Relaxed surfaces of La2NiIr3 (R-3m)

Miller indices refer to the conventional cell with roughly a = 5.5 Å, c = 12.9 Å. A slab's termination, or an adsorbate's site, needn't be the most stable one. Unless it was free, the lattice is the bulk crystal's, which may come from another functional.

A (0001) slab (24 Ir, 16 La and 8 Ni atoms), relaxed in r2SCAN:
48
Lattice="5.4818 0 0 0 9.4947 0 0 0 32.522" pbc="T T F"
Ni 0 9.459 8.082
La 2.741 1.42 8.299
La 0 6.291 8.423
Ir 0 1.637 9.867
Ir 1.389 3.95 9.927
Ir 4.092 3.95 9.927
Ir 1.398 8.649 9.945
Ir 4.084 8.649 9.945
Ir 2.741 6.309 9.975
La 2.741 1.6 11.519
La 0 6.306 11.6
Ni 0 3.167 11.991
Ni 2.741 7.902 12.046
La 0 0.006 12.525
La 2.741 4.745 12.571
Ir 1.371 2.376 14.123
Ir 4.111 2.376 14.123
Ir 2.741 9.492 14.139
Ir 0 4.742 14.163
Ir 1.374 7.121 14.175
Ir 4.108 7.121 14.175
La 0 9.492 15.72
La 2.741 4.75 15.753
Ni 2.741 1.585 16.237
Ni 0 6.328 16.285
La 0 3.162 16.769
La 2.741 7.915 16.803
Ir 1.367 0.791 18.347
Ir 4.115 0.791 18.347
Ir 2.741 3.171 18.359
Ir 1.37 5.537 18.399
Ir 4.112 5.537 18.399
Ir 0 7.915 18.383
La 0 3.167 19.951
La 2.741 7.906 19.997
Ni 0 0.011 20.476
Ni 2.741 4.745 20.531
La 2.741 1.607 20.922
La 0 6.313 21.003
Ir 0 1.604 22.547
Ir 1.351 3.963 22.595
Ir 4.13 3.963 22.595
Ir 1.343 8.758 22.577
Ir 4.139 8.758 22.577
Ir 2.741 6.276 22.655
La 2.741 1.622 24.099
La 0 6.492 24.223
Ni 2.741 7.948 24.44

A (0001) slab (12 Ir, 8 La and 4 Ni atoms), relaxed in r2SCAN with the first 12 atoms held:
24
Lattice="5.4818 0 0 -2.7409 4.7474 0 0 0 32.0117" pbc="T T F"
Ni 0 3.165 12.041
La 0 0 12.551
Ir 2.741 0 14.151
Ir -1.37 2.374 14.151
Ir 1.37 2.374 14.151
La 0 0 15.751
Ni 2.741 1.582 16.261
La 0 3.165 16.771
Ir 1.37 0.791 18.371
Ir 4.111 0.791 18.371
Ir 2.741 3.165 18.371
La 0 3.165 19.971
Ni 0 0 8.083
La 2.741 1.582 8.284
Ir 0 1.618 9.923
Ir -1.34 3.938 9.923
Ir 1.34 3.938 9.923
La 2.741 1.582 11.545
Ni 0 0 20.516
La 2.741 1.582 20.933
Ir 0 1.585 22.579
Ir -1.368 3.955 22.579
Ir 1.368 3.955 22.579
La 2.741 1.582 24.05

A (10-11) slab (24 Ir, 16 La and 8 Ni atoms), relaxed in r2SCAN:
48
Lattice="5.2754 0 0 -0.421 9.3676 0 0 0 33.4207" pbc="T T F"
La 0.928 4.526 8.03
Ir 3.676 5.482 8.02
La 3.635 8.268 8.353
Ir 3.659 3.74 10.012
Ni 2.402 1.397 10.125
Ir 5.047 1.376 10.084
Ir 2.199 6.191 10.127
Ir 0.77 8.497 10.077
Ni 4.838 6.17 10.188
La 0.984 3.729 11.526
La 3.35 8.466 11.761
Ir 3.657 2.185 12.245
Ir 0.782 6.904 12.306
La 3.513 5.271 12.807
La 1.05 0.656 12.86
Ir 2.208 2.949 14.442
Ni 4.87 2.946 14.436
Ir 3.637 0.601 14.498
Ir 0.798 5.281 14.454
Ni 2.004 7.634 14.507
Ir 4.643 7.634 14.518
La 3.364 5.264 16.128
La 0.942 0.56 16.176
Ir 0.789 3.687 16.678
Ir 3.224 8.377 16.742
La 3.491 2.136 17.245
La 0.649 6.8 17.293
Ir 0.796 2.095 18.923
Ni 2.008 4.429 18.914
Ir 4.645 4.43 18.903
Ir 3.215 6.783 18.967
Ir 1.804 9.114 18.979
Ni 4.418 9.118 18.985
La 3.383 2.04 20.561
La 0.499 6.792 20.613
Ir 3.231 5.16 21.115
Ir 0.776 0.511 21.176
La 0.662 3.597 21.66
La 3.028 8.334 21.895
Ni 4.45 5.893 23.233
Ni 2.031 1.299 23.296
Ir 4.662 1.32 23.337
Ir 3.242 3.566 23.343
Ir 1.814 5.873 23.294
Ir 0.354 8.323 23.408
La 0.377 3.796 25.067
Ir 0.336 6.581 25.401
La 3.084 7.538 25.391

A (01-12) slab (24 Ir, 16 La and 8 Ni atoms), relaxed in r2SCAN:
48
Lattice="5.2754 0 0 0 10.9636 0 0 0 30.8324" pbc="T T F"
Ir 0.111 8.223 8.112
Ni 2.833 8.223 8.112
La 4.444 5.58 8.554
La 4.444 10.865 8.554
Ir 1.665 1.449 9.807
Ir 1.665 4.033 9.807
Ir 1.676 6.79 9.766
Ir 1.676 9.655 9.766
La 4.386 2.741 10.66
La 4.296 8.223 10.749
Ir 3.135 0.017 11.533
Ir 3.135 5.465 11.533
Ni 0.437 0.015 11.591
Ni 0.437 5.467 11.591
La 1.812 2.741 12.597
La 1.759 8.223 12.607
Ir 4.482 1.379 13.521
Ir 4.482 4.103 13.521
Ir 4.461 6.831 13.529
Ir 4.461 9.615 13.529
La 1.908 0.011 14.464
La 1.908 5.471 14.464
Ir 0.633 2.741 15.43
Ni 3.281 2.741 15.425
Ir 0.63 8.223 15.402
Ni 3.257 8.223 15.407
La 4.631 5.493 16.369
La 4.631 10.953 16.369
Ir 2.078 1.349 17.303
Ir 2.078 4.133 17.303
Ir 2.057 6.861 17.312
Ir 2.057 9.584 17.312
La 4.779 2.741 18.226
La 4.726 8.223 18.236
Ni 0.826 5.496 19.242
Ni 0.826 10.949 19.242
Ir 3.403 5.498 19.299
Ir 3.403 10.947 19.299
La 2.242 2.741 20.084
La 2.153 8.223 20.172
Ir 4.873 6.93 21.025
Ir 4.873 9.515 21.025
Ir 4.862 1.308 21.066
Ir 4.862 4.174 21.066
La 2.094 0.098 22.278
La 2.094 5.383 22.278
Ir 1.152 2.741 22.72
Ni 3.705 2.741 22.72

A (20-25) slab (36 Ir, 24 La and 12 Ni atoms), relaxed in r2SCAN:
72
Lattice="5.4818 0 0 0 23.1392 0 0 0 26.0309" pbc="T T F"
Ni 0 0.277 8.021
La 2.741 16.327 8.134
La 0 4.728 8.164
Ir 0 7.839 8.835
Ir 2.741 19.403 8.826
Ir 1.411 2.147 8.924
Ir 4.071 2.147 8.924
Ir 1.343 13.759 8.939
Ir 4.139 13.759 8.939
La 0 19.994 9.039
La 2.741 8.355 9.118
La 0 10.814 9.132
La 2.741 22.381 9.087
Ni 0 15.693 9.746
Ni 2.741 4.093 9.759
Ir 2.741 11.963 10.301
Ir 0 0.362 10.406
Ir 1.346 6.092 10.485
Ir 4.136 6.092 10.485
Ir 1.393 17.689 10.46
Ir 4.089 17.689 10.46
La 0 3.41 11.294
Ni 0 8.255 11.288
La 2.741 15.028 11.254
Ni 2.741 19.842 11.291
La 0 13.137 11.515
La 2.741 1.555 11.582
Ir 1.36 10.375 11.919
Ir 4.122 10.375 11.919
Ir 1.396 21.956 11.98
Ir 4.086 21.956 11.98
Ir 2.741 4.587 12.268
Ir 0 16.182 12.251
La 2.741 7.674 12.624
La 0 19.249 12.605
Ni 2.741 12.482 12.975
Ni 0 0.917 13.056
La 0 5.725 13.407
La 2.741 17.289 13.425
Ir 0 8.812 13.763
Ir 2.741 20.356 13.78
Ir 1.381 3.024 14.112
Ir 4.101 3.024 14.112
Ir 1.345 14.583 14.051
Ir 4.137 14.583 14.051
La 0 11.844 14.449
La 2.741 0.263 14.516
Ni 2.741 5.144 14.743
La 2.741 9.989 14.737
Ni 0 16.697 14.739
La 0 21.511 14.777
Ir 1.395 7.307 15.546
Ir 4.087 7.307 15.546
Ir 2.741 13.037 15.625
Ir 1.348 18.849 15.571
Ir 4.133 18.849 15.571
Ir 0 1.436 15.73
Ni 0 9.306 16.272
Ni 2.741 20.846 16.285
La 2.741 2.585 16.899
La 0 5.044 16.912
La 0 14.157 16.944
La 2.741 16.544 16.992
Ir 1.33 11.252 17.107
Ir 4.152 11.252 17.107
Ir 1.398 22.779 17.092
Ir 4.084 22.779 17.092
Ir 2.741 5.561 17.196
Ir 0 17.135 17.205
La 2.741 8.671 17.867
La 0 20.211 17.897
Ni 2.741 13.122 18.01

A (11-23) slab (30 Ir, 20 La and 10 Ni atoms), relaxed in r2SCAN:
60
Lattice="9.3771 0 0 2.731 10.1911 0 0 0 27.1335" pbc="T T F"
La 4.448 8.376 7.922
Ir 3.678 5.762 8.159
La 8.042 4.103 8.516
La 9.944 9.147 8.682
La 2.172 3.187 9.009
Ir 9.296 1.229 9.112
Ir 5.23 3.845 9.129
Ir 10.732 6.309 9.087
Ir 6.77 8.901 9.077
Ni 4.666 1.154 9.168
Ni 5.977 6.297 9.168
Ir 6.859 1.901 10.137
Ir 8.27 6.928 10.066
La 2.033 0.319 10.83
La 3.528 5.789 10.968
Ir 9.798 5.019 11.165
Ir 4.373 2.536 11.257
Ni 9.085 2.558 11.294
Ni 10.471 7.632 11.321
Ir 5.867 7.679 11.323
Ir 11.067 10.174 11.316
La 6.701 4.655 11.602
La 8.032 9.75 11.6
Ir 2.044 3.189 12.282
Ir 3.408 8.348 12.439
La 6.726 1.799 13.324
La 8.154 6.92 13.282
Ni 4.3 3.85 13.525
Ir 9.052 3.876 13.54
Ir 3.651 1.317 13.567
Ir 5.016 6.412 13.567
Ir 10.357 8.949 13.593
Ni 5.732 8.975 13.608
La 0.575 0.834 13.809
La 1.878 5.904 13.851
Ir 6.624 4.477 14.695
Ir 7.989 9.636 14.851
La 2 3.075 15.533
La 3.331 8.169 15.532
Ni 7.593 0.075 15.839
Ir 8.342 2.65 15.817
Ir 4.165 5.145 15.81
Ni 8.938 5.193 15.812
Ir 2.928 0.098 15.876
Ir 9.612 7.805 15.968
La 6.504 7.035 16.166
La 5.268 2.315 16.304
Ir 0.442 0.733 16.997
Ir 1.762 5.897 17.067
Ir 7.382 1.405 18.022
Ni 2.635 1.479 17.966
Ni 4.055 6.528 17.965
Ir 8.677 6.516 18.047
Ir 4.802 8.98 18.005
Ir 3.262 3.923 18.056
La 7.86 9.638 18.124
La 9.465 3.677 18.452
La 11.367 8.721 18.617
Ir 6.354 7.063 18.974
La 5.584 4.449 19.211
